Relaxed structures: CN

The outermost plane of C on both faces of a (010) film of CN was replaced by Si or Ge. The film has 16 atoms in its cell. They relaxed, at the in-plane lattice that an earlier step gave it.

A (010) film of CN, about 11 Å thick, relaxed in PBEsol (VASP):
16
Lattice="2.3611 0 0 0 3.9284 0 0 0 22.0206" pbc="T T F"
N 1.181 2.98 6.658
C 0 3.684 6.675
N 0 0.985 7.376
C 1.181 1.728 7.598
C 1.181 2.16 9.125
N 0 2.921 9.375
N 1.181 0.96 10.002
C 0 0.195 10.237
C 0 3.733 11.783
N 1.181 2.969 12.018
N 0 1.008 12.646
C 1.181 1.769 12.895
C 1.181 2.201 14.423
N 0 2.944 14.645
C 0 0.244 15.346
N 1.181 0.948 15.362

A (010) film of CN, about 11 Å thick, relaxed in PBEsol+SOC (our DFT code):
16
Lattice="2.3611 0 0 0 3.9284 0 0 0 22.0206" pbc="T T F"
N 1.181 2.982 6.663
C 0 3.685 6.683
N 0 0.986 7.381
C 1.181 1.727 7.603
C 1.181 2.159 9.129
N 0 2.919 9.377
N 1.181 0.958 10.003
C 0 0.195 10.237
C 0 3.734 11.783
N 1.181 2.97 12.017
N 0 1.009 12.643
C 1.181 1.769 12.892
C 1.181 2.201 14.417
N 0 2.942 14.64
C 0 0.244 15.338
N 1.181 0.946 15.357

A (010) film of CN, about 11 Å thick, relaxed in N12 (VASP):
16
Lattice="2.3611 0 0 0 3.9284 0 0 0 22.0206" pbc="T T F"
C 0 3.697 6.736
N 1.181 3.009 6.753
N 0 1.019 7.385
C 1.181 1.749 7.622
C 1.181 2.147 9.152
N 0 2.889 9.418
N 1.181 0.928 9.986
C 0 0.182 10.239
C 0 3.746 11.781
N 1.181 3.001 12.035
N 0 1.039 12.603
C 1.181 1.781 12.868
C 1.181 2.18 14.398
N 0 2.909 14.636
C 0 0.231 15.285
N 1.181 0.92 15.268

A (010) film of CN, about 11 Å thick, with Si for the outermost C, relaxed in PBEsol (VASP):
16
Lattice="2.3611 0 0 0 3.9284 0 0 0 21.6901" pbc="T T F"
Si 0 3.71 5.908
N 1.181 2.619 6.363
N 0 0.869 7.315
C 1.181 1.677 7.425
C 1.181 2.172 8.971
N 0 2.904 9.238
N 1.181 0.95 9.831
C 0 0.193 10.05
C 0 3.735 11.64
N 1.181 2.978 11.859
N 0 1.024 12.452
C 1.181 1.757 12.719
C 1.181 2.251 14.265
N 0 3.059 14.375
N 1.181 1.309 15.327
Si 0 0.219 15.782

A (010) film of CN, about 11 Å thick, with Si for the outermost C, relaxed in PBEsol+SOC (our DFT code):
16
Lattice="2.3611 0 0 0 3.9284 0 0 0 21.6901" pbc="T T F"
Si 0 3.707 5.917
N 1.181 2.621 6.369
N 0 0.872 7.319
C 1.181 1.677 7.429
C 1.181 2.172 8.974
N 0 2.904 9.24
N 1.181 0.95 9.832
C 0 0.193 10.051
C 0 3.735 11.639
N 1.181 2.979 11.858
N 0 1.025 12.451
C 1.181 1.757 12.716
C 1.181 2.251 14.262
N 0 3.057 14.371
N 1.181 1.307 15.321
Si 0 0.221 15.773

A (010) film of CN, about 11 Å thick, with Si for the outermost C, relaxed in N12 (VASP):
16
Lattice="2.3611 0 0 0 3.9284 0 0 0 21.6901" pbc="T T F"
Si 0 3.706 5.983
N 1.181 2.653 6.424
N 0 0.9 7.323
C 1.181 1.686 7.451
C 1.181 2.161 8.996
N 0 2.883 9.267
N 1.181 0.927 9.822
C 0 0.185 10.054
C 0 3.743 11.636
N 1.181 3.001 11.868
N 0 1.045 12.423
C 1.181 1.767 12.694
C 1.181 2.242 14.239
N 0 3.029 14.367
N 1.181 1.276 15.266
Si 0 0.222 15.707

A (010) film of CN, about 11 Å thick, with Ge for the outermost C, relaxed in PBEsol (VASP):
16
Lattice="2.3611 0 0 0 3.9284 0 0 0 21.6901" pbc="T T F"
Ge 0 3.886 5.612
N 1.181 2.484 6.271
N 0 0.835 7.343
C 1.181 1.658 7.439
C 1.181 2.178 8.96
N 0 2.911 9.231
N 1.181 0.956 9.835
C 0 0.196 10.051
C 0 3.732 11.639
N 1.181 2.972 11.855
N 0 1.017 12.459
C 1.181 1.751 12.73
C 1.181 2.27 14.251
N 0 3.094 14.347
N 1.181 1.445 15.419
Ge 0 0.043 16.078

A (010) film of CN, about 11 Å thick, with Ge for the outermost C, relaxed in PBEsol+SOC (our DFT code):
16
Lattice="2.3611 0 0 0 3.9284 0 0 0 21.6901" pbc="T T F"
Ge 0 3.886 5.617
N 1.181 2.482 6.276
N 0 0.836 7.349
C 1.181 1.658 7.442
C 1.181 2.179 8.963
N 0 2.912 9.233
N 1.181 0.956 9.837
C 0 0.197 10.051
C 0 3.732 11.639
N 1.181 2.972 11.853
N 0 1.017 12.457
C 1.181 1.75 12.727
C 1.181 2.27 14.248
N 0 3.092 14.341
N 1.181 1.447 15.414
Ge 0 0.042 16.073

A (010) film of CN, about 11 Å thick, with Ge for the outermost C, relaxed in N12 (VASP):
16
Lattice="2.3611 0 0 0 3.9284 0 0 0 21.6901" pbc="T T F"
Ge 0 3.863 5.685
N 1.181 2.516 6.328
N 0 0.862 7.362
C 1.181 1.668 7.463
C 1.181 2.171 8.986
N 0 2.891 9.262
N 1.181 0.933 9.825
C 0 0.189 10.05
C 0 3.739 11.64
N 1.181 2.995 11.865
N 0 1.037 12.428
C 1.181 1.757 12.704
C 1.181 2.26 14.227
N 0 3.067 14.328
N 1.181 1.412 15.362
Ge 0 0.066 16.005
